Relaxed structures from a DFT study of these cases:
- S in place of one Ru atom in the top plane of the Ru(10-10) surface
- S in place of one Ru atom 0.7 Å below the Ru(10-10) surface
- S in place of one Ru atom 3.0 Å below the Ru(10-10) surface
- S in place of one Ru atom 4.6 Å below the Ru(10-10) surface

They can include metastable forms, forms that only their symmetry keeps from distorting, and reference structures, such as a clean host or a free molecule. Many lattices were held, and may come from another functional. Learned potentials proposed many of the starting structures, and made any amorphous part.

A slab (59 Ru and 1 S atoms), relaxed in rev-vdW-DF2 with the first 18 atoms held:
60
Lattice="8.127 0 0 0 8.5463 0 0 0 23.7" pbc="T T F"
Ru 1.355 1.068 5.5
Ru 4.064 1.068 5.5
Ru 6.772 1.068 5.5
Ru 1.355 5.341 5.5
Ru 4.064 5.341 5.5
Ru 6.772 5.341 5.5
Ru 0 3.205 6.282
Ru 2.709 3.205 6.282
Ru 5.418 3.205 6.282
Ru 0 7.478 6.282
Ru 2.709 7.478 6.282
Ru 5.418 7.478 6.282
Ru 0 1.068 7.846
Ru 2.709 1.068 7.846
Ru 5.418 1.068 7.846
Ru 0 5.341 7.846
Ru 2.709 5.341 7.846
Ru 5.418 5.341 7.846
Ru 1.354 3.205 8.601
Ru 4.063 3.205 8.596
Ru 6.773 3.205 8.596
Ru 1.355 7.478 8.599
Ru 4.064 7.478 8.593
Ru 6.772 7.478 8.593
Ru 1.355 1.065 10.187
Ru 4.064 1.071 10.18
Ru 6.772 1.071 10.18
Ru 1.355 5.346 10.188
Ru 4.064 5.339 10.18
Ru 6.772 5.34 10.18
Ru 0.001 3.205 10.957
Ru 2.709 3.205 10.957
Ru 5.418 3.205 10.952
Ru -0.001 7.478 10.958
Ru 2.71 7.478 10.958
Ru 5.418 7.478 10.962
Ru 2.714 1.068 12.543
Ru 5.418 1.087 12.543
Ru 8.123 1.068 12.543
Ru 2.714 5.343 12.543
Ru 5.418 5.323 12.543
Ru 8.123 5.343 12.543
Ru 1.355 3.206 13.299
Ru 4.058 3.206 13.323
Ru 6.779 3.205 13.323
Ru 1.355 7.479 13.325
Ru 4.065 7.479 13.26
Ru 6.772 7.479 13.26
Ru 1.355 1.082 14.867
Ru 4.078 1.058 14.867
Ru 6.759 1.059 14.867
Ru 1.355 5.33 14.867
Ru 4.077 5.354 14.868
Ru 6.76 5.353 14.867
S 5.423 7.476 15.331
Ru 0.007 3.206 15.538
Ru 2.702 3.206 15.538
Ru 5.418 3.206 15.537
Ru 0.115 7.48 15.585
Ru 2.595 7.479 15.585

A slab (59 Ru and 1 S atoms), relaxed in rev-vdW-DF2 with the first 18 atoms held:
60
Lattice="8.127 0 0 0 8.5463 0 0 0 23.7" pbc="T T F"
Ru 1.355 1.068 5.5
Ru 4.064 1.068 5.5
Ru 6.772 1.068 5.5
Ru 1.355 5.341 5.5
Ru 4.064 5.341 5.5
Ru 6.772 5.341 5.5
Ru 0 3.205 6.282
Ru 2.709 3.205 6.282
Ru 5.418 3.205 6.282
Ru 0 7.478 6.282
Ru 2.709 7.478 6.282
Ru 5.418 7.478 6.282
Ru 0 1.068 7.846
Ru 2.709 1.068 7.846
Ru 5.418 1.068 7.846
Ru 0 5.341 7.846
Ru 2.709 5.341 7.846
Ru 5.418 5.341 7.846
Ru 1.354 3.207 8.597
Ru 4.063 3.204 8.598
Ru 6.773 3.204 8.598
Ru 1.355 7.477 8.598
Ru 4.061 7.479 8.596
Ru 6.775 7.478 8.596
Ru 1.354 1.062 10.174
Ru 4.064 1.071 10.184
Ru 6.772 1.071 10.184
Ru 1.354 5.348 10.187
Ru 4.066 5.336 10.18
Ru 6.769 5.336 10.18
Ru 2.711 3.206 10.95
Ru 8.124 3.206 10.95
Ru 5.418 3.2 10.965
Ru 2.724 7.478 10.965
Ru 5.418 7.481 10.96
Ru 8.112 7.478 10.965
Ru 0.005 1.072 12.524
Ru 2.704 1.072 12.525
Ru 2.721 5.346 12.539
Ru 5.418 5.337 12.548
Ru 8.115 5.346 12.539
Ru 5.418 1.074 12.56
Ru 1.355 3.194 13.29
Ru 4.058 3.199 13.331
Ru 6.777 3.199 13.331
Ru 1.354 7.481 13.307
Ru 4.08 7.483 13.297
Ru 6.757 7.483 13.297
Ru 1.355 5.308 14.846
Ru 4.099 5.35 14.835
Ru 6.737 5.35 14.835
Ru 4.077 1.027 14.869
Ru 6.759 1.027 14.868
Ru 1.355 1.115 14.853
Ru 0.062 7.468 15.512
Ru 2.646 7.468 15.513
Ru 0.035 3.242 15.565
Ru 2.674 3.242 15.565
Ru 5.418 3.236 15.561
S 5.419 1.251 16.75

A slab (59 Ru and 1 S atoms), relaxed in rev-vdW-DF2 with the first 18 atoms held:
60
Lattice="8.127 0 0 0 8.5463 0 0 0 23.7" pbc="T T F"
Ru 1.355 1.068 5.5
Ru 4.064 1.068 5.5
Ru 6.772 1.068 5.5
Ru 1.355 5.341 5.5
Ru 4.064 5.341 5.5
Ru 6.772 5.341 5.5
Ru 0 3.205 6.282
Ru 2.709 3.205 6.282
Ru 5.418 3.205 6.282
Ru 0 7.478 6.282
Ru 2.709 7.478 6.282
Ru 5.418 7.478 6.282
Ru 0 1.068 7.846
Ru 2.709 1.068 7.846
Ru 5.418 1.068 7.846
Ru 0 5.341 7.846
Ru 2.709 5.341 7.846
Ru 5.418 5.341 7.846
Ru 1.354 3.206 8.592
Ru 4.065 3.203 8.6
Ru 6.77 3.203 8.6
Ru 1.354 7.477 8.592
Ru 4.065 7.48 8.6
Ru 6.771 7.48 8.6
Ru 1.355 1.069 10.178
Ru 4.052 1.069 10.195
Ru 6.784 1.069 10.195
Ru 1.354 5.342 10.177
Ru 4.063 5.342 10.185
Ru 6.772 5.342 10.185
Ru 0.001 3.209 10.948
Ru 2.707 3.209 10.948
Ru 5.418 3.21 10.948
Ru 0.002 7.474 10.948
Ru 2.707 7.474 10.948
Ru 5.418 7.474 10.948
Ru 2.716 1.069 12.52
Ru 5.418 1.069 12.542
Ru 8.12 1.069 12.52
Ru 0.015 5.342 12.564
Ru 2.694 5.342 12.564
Ru 5.418 5.342 12.552
Ru 1.355 3.173 13.315
Ru 4.054 3.224 13.302
Ru 6.782 3.224 13.302
Ru 1.355 7.511 13.316
Ru 4.054 7.46 13.302
Ru 6.782 7.461 13.302
Ru 4.123 1.069 14.829
Ru 6.714 1.069 14.829
Ru 1.355 5.342 14.854
Ru 4.038 5.343 14.891
Ru 6.798 5.342 14.891
Ru 0.028 3.089 15.501
Ru 2.681 3.089 15.501
Ru 5.418 3.217 15.539
Ru 5.418 7.467 15.539
Ru 0.028 7.596 15.501
Ru 2.681 7.595 15.501
S 1.353 1.07 16.24

A slab (59 Ru and 1 S atoms), relaxed in rev-vdW-DF2 with the first 18 atoms held:
60
Lattice="8.127 0 0 0 8.5463 0 0 0 23.7" pbc="T T F"
Ru 1.355 1.068 5.5
Ru 4.064 1.068 5.5
Ru 6.772 1.068 5.5
Ru 1.355 5.341 5.5
Ru 4.064 5.341 5.5
Ru 6.772 5.341 5.5
Ru 0 3.205 6.282
Ru 2.709 3.205 6.282
Ru 5.418 3.205 6.282
Ru 0 7.478 6.282
Ru 2.709 7.478 6.282
Ru 5.418 7.478 6.282
Ru 0 1.068 7.846
Ru 2.709 1.068 7.846
Ru 5.418 1.068 7.846
Ru 0 5.341 7.846
Ru 2.709 5.341 7.846
Ru 5.418 5.341 7.846
Ru 1.362 3.203 8.592
Ru 4.063 3.205 8.598
Ru 6.765 3.204 8.592
Ru 1.359 7.479 8.594
Ru 4.064 7.473 8.601
Ru 6.769 7.478 8.594
Ru 1.382 1.053 10.175
Ru 4.064 1.06 10.187
Ru 6.746 1.053 10.173
Ru 4.064 5.341 10.188
Ru 1.367 5.355 10.179
Ru 6.761 5.355 10.179
Ru 0.001 3.259 10.887
Ru 2.713 3.207 10.965
Ru 5.415 3.208 10.964
Ru 0.001 7.442 10.971
Ru 2.708 7.469 10.977
Ru 5.42 7.468 10.976
S 8.112 1.354 12.166
Ru 2.703 5.324 12.549
Ru 5.427 5.324 12.549
Ru 2.752 1.039 12.562
Ru 5.377 1.039 12.561
Ru 0.001 5.338 12.551
Ru 1.361 3.17 13.321
Ru 4.064 3.189 13.324
Ru 6.768 3.169 13.321
Ru 1.347 7.44 13.336
Ru 4.065 7.449 13.334
Ru 6.783 7.441 13.336
Ru 1.357 1.021 14.929
Ru 4.066 1.04 14.879
Ru 6.775 1.021 14.931
Ru 1.367 5.317 14.859
Ru 4.065 5.323 14.874
Ru 6.762 5.319 14.858
Ru 0.002 3.197 15.533
Ru 2.695 3.176 15.554
Ru 5.437 3.176 15.553
Ru 0.002 7.429 15.559
Ru 2.713 7.46 15.585
Ru 5.418 7.46 15.584

A slab (59 Ru and 1 S atoms), relaxed in rev-vdW-DF2 with the first 18 atoms held:
60
Lattice="8.127 0 0 0 8.5463 0 0 0 23.7" pbc="T T F"
Ru 1.355 1.068 5.5
Ru 4.064 1.068 5.5
Ru 6.772 1.068 5.5
Ru 1.355 5.341 5.5
Ru 4.064 5.341 5.5
Ru 6.772 5.341 5.5
Ru 0 3.205 6.282
Ru 2.709 3.205 6.282
Ru 5.418 3.205 6.282
Ru 0 7.478 6.282
Ru 2.709 7.478 6.282
Ru 5.418 7.478 6.282
Ru 0 1.068 7.846
Ru 2.709 1.068 7.846
Ru 5.418 1.068 7.846
Ru 0 5.341 7.846
Ru 2.709 5.341 7.846
Ru 5.418 5.341 7.846
Ru 1.356 3.208 8.59
Ru 4.062 3.211 8.602
Ru 6.765 3.204 8.594
Ru 1.358 7.474 8.589
Ru 4.063 7.474 8.601
Ru 6.765 7.478 8.598
Ru 1.38 1.077 10.134
Ru 4.058 1.069 10.186
Ru 6.728 1.074 10.167
Ru 1.346 5.334 10.182
Ru 4.056 5.339 10.19
Ru 6.757 5.33 10.188
Ru 8.116 7.462 10.93
Ru 2.696 3.217 10.971
Ru 5.411 3.202 10.977
Ru 8.112 3.222 10.965
Ru 2.702 7.459 10.965
Ru 5.41 7.478 10.973
S 0.327 0.895 12.205
Ru 5.404 5.342 12.548
Ru 2.732 1.077 12.56
Ru 5.385 1.074 12.568
Ru 2.683 5.341 12.552
Ru 8.104 5.336 12.552
Ru 1.311 3.213 13.335
Ru 4.048 3.211 13.33
Ru 6.752 3.226 13.333
Ru 1.326 7.492 13.332
Ru 4.052 7.475 13.327
Ru 6.741 7.464 13.334
Ru 4.044 1.071 14.873
Ru 6.756 1.083 14.895
Ru 1.348 5.336 14.859
Ru 4.042 5.339 14.875
Ru 6.739 5.343 14.868
Ru 1.333 1.079 14.966
Ru 8.095 7.455 15.544
Ru 2.684 3.196 15.578
Ru 5.39 3.197 15.577
Ru 8.1 3.229 15.555
Ru 2.672 7.484 15.564
Ru 5.4 7.488 15.566

A slab (59 Ru and 1 S atoms), relaxed in rev-vdW-DF2 with the first 18 atoms held:
60
Lattice="8.127 0 0 0 8.5463 0 0 0 23.7" pbc="T T F"
Ru 1.355 1.068 5.5
Ru 4.064 1.068 5.5
Ru 6.772 1.068 5.5
Ru 1.355 5.341 5.5
Ru 4.064 5.341 5.5
Ru 6.772 5.341 5.5
Ru 0 3.205 6.282
Ru 2.709 3.205 6.282
Ru 5.418 3.205 6.282
Ru 0 7.478 6.282
Ru 2.709 7.478 6.282
Ru 5.418 7.478 6.282
Ru 0 1.068 7.846
Ru 2.709 1.068 7.846
Ru 5.418 1.068 7.846
Ru 0 5.341 7.846
Ru 2.709 5.341 7.846
Ru 5.418 5.341 7.846
Ru 1.353 3.205 8.594
Ru 4.063 3.203 8.6
Ru 6.774 3.204 8.593
Ru 1.362 7.494 8.557
Ru 4.064 7.485 8.601
Ru 6.766 7.494 8.558
Ru 1.347 1.094 10.189
Ru 4.063 1.083 10.182
Ru 6.779 1.094 10.189
Ru 1.383 5.334 10.165
Ru 4.063 5.342 10.186
Ru 6.741 5.331 10.165
Ru -0.001 3.185 10.964
Ru 2.706 3.2 10.965
Ru 5.42 3.199 10.966
S 8.121 7.032 10.955
Ru 2.761 7.497 10.953
Ru 5.365 7.496 10.954
Ru 2.699 1.071 12.545
Ru 5.426 1.071 12.545
Ru 2.705 5.336 12.548
Ru 5.42 5.335 12.548
Ru 8.126 1.102 12.552
Ru 8.126 5.328 12.593
Ru 1.358 3.207 13.322
Ru 4.062 3.206 13.317
Ru 6.766 3.207 13.322
Ru 1.374 7.498 13.339
Ru 4.063 7.482 13.311
Ru 6.752 7.498 13.339
Ru 1.353 1.087 14.88
Ru 4.063 1.088 14.872
Ru 6.772 1.087 14.88
Ru 1.357 5.34 14.874
Ru 4.062 5.333 14.875
Ru 6.768 5.34 14.874
Ru 2.7 7.486 15.52
Ru 5.425 7.485 15.52
Ru 2.708 3.209 15.569
Ru 5.416 3.209 15.569
Ru 8.126 3.207 15.564
Ru -0.001 7.482 15.553

A slab (59 Ru and 1 S atoms), relaxed in rev-vdW-DF2 with the first 18 atoms held:
60
Lattice="8.127 0 0 0 8.5463 0 0 0 23.7" pbc="T T F"
Ru 1.355 1.068 5.5
Ru 4.064 1.068 5.5
Ru 6.772 1.068 5.5
Ru 1.355 5.341 5.5
Ru 4.064 5.341 5.5
Ru 6.772 5.341 5.5
Ru 0 3.205 6.282
Ru 2.709 3.205 6.282
Ru 5.418 3.205 6.282
Ru 0 7.478 6.282
Ru 2.709 7.478 6.282
Ru 5.418 7.478 6.282
Ru 0 1.068 7.846
Ru 2.709 1.068 7.846
Ru 5.418 1.068 7.846
Ru 0 5.341 7.846
Ru 2.709 5.341 7.846
Ru 5.418 5.341 7.846
Ru 1.359 7.478 8.533
Ru 1.357 3.205 8.595
Ru 4.064 3.205 8.599
Ru 6.78 3.205 8.588
Ru 4.071 7.478 8.601
Ru 6.766 7.478 8.57
Ru 1.356 1.065 10.184
Ru 4.08 1.072 10.183
Ru 6.773 1.094 10.178
Ru 1.354 5.345 10.185
Ru 4.079 5.338 10.183
Ru 6.773 5.315 10.178
Ru 0.001 3.205 10.958
Ru 2.714 3.206 10.958
Ru 5.431 3.205 10.958
Ru 2.813 7.478 10.952
Ru 5.437 7.478 10.952
S 0.488 7.485 11.053
Ru 2.709 1.088 12.548
Ru 5.434 1.07 12.537
Ru 2.709 5.323 12.548
Ru 5.434 5.34 12.537
Ru 8.12 1.086 12.552
Ru 8.12 5.324 12.551
Ru 1.353 3.205 13.316
Ru 4.072 3.205 13.313
Ru 6.774 3.206 13.32
Ru 1.349 7.478 13.334
Ru 4.087 7.479 13.312
Ru 6.739 7.478 13.35
Ru 1.368 1.07 14.871
Ru 4.072 1.078 14.87
Ru 6.779 1.08 14.877
Ru 1.368 5.34 14.871
Ru 4.072 5.333 14.87
Ru 6.779 5.331 14.877
Ru 2.722 7.478 15.541
Ru 5.434 7.479 15.529
Ru 0.013 3.205 15.558
Ru 2.714 3.205 15.56
Ru 5.425 3.206 15.564
Ru 0.008 7.479 15.556
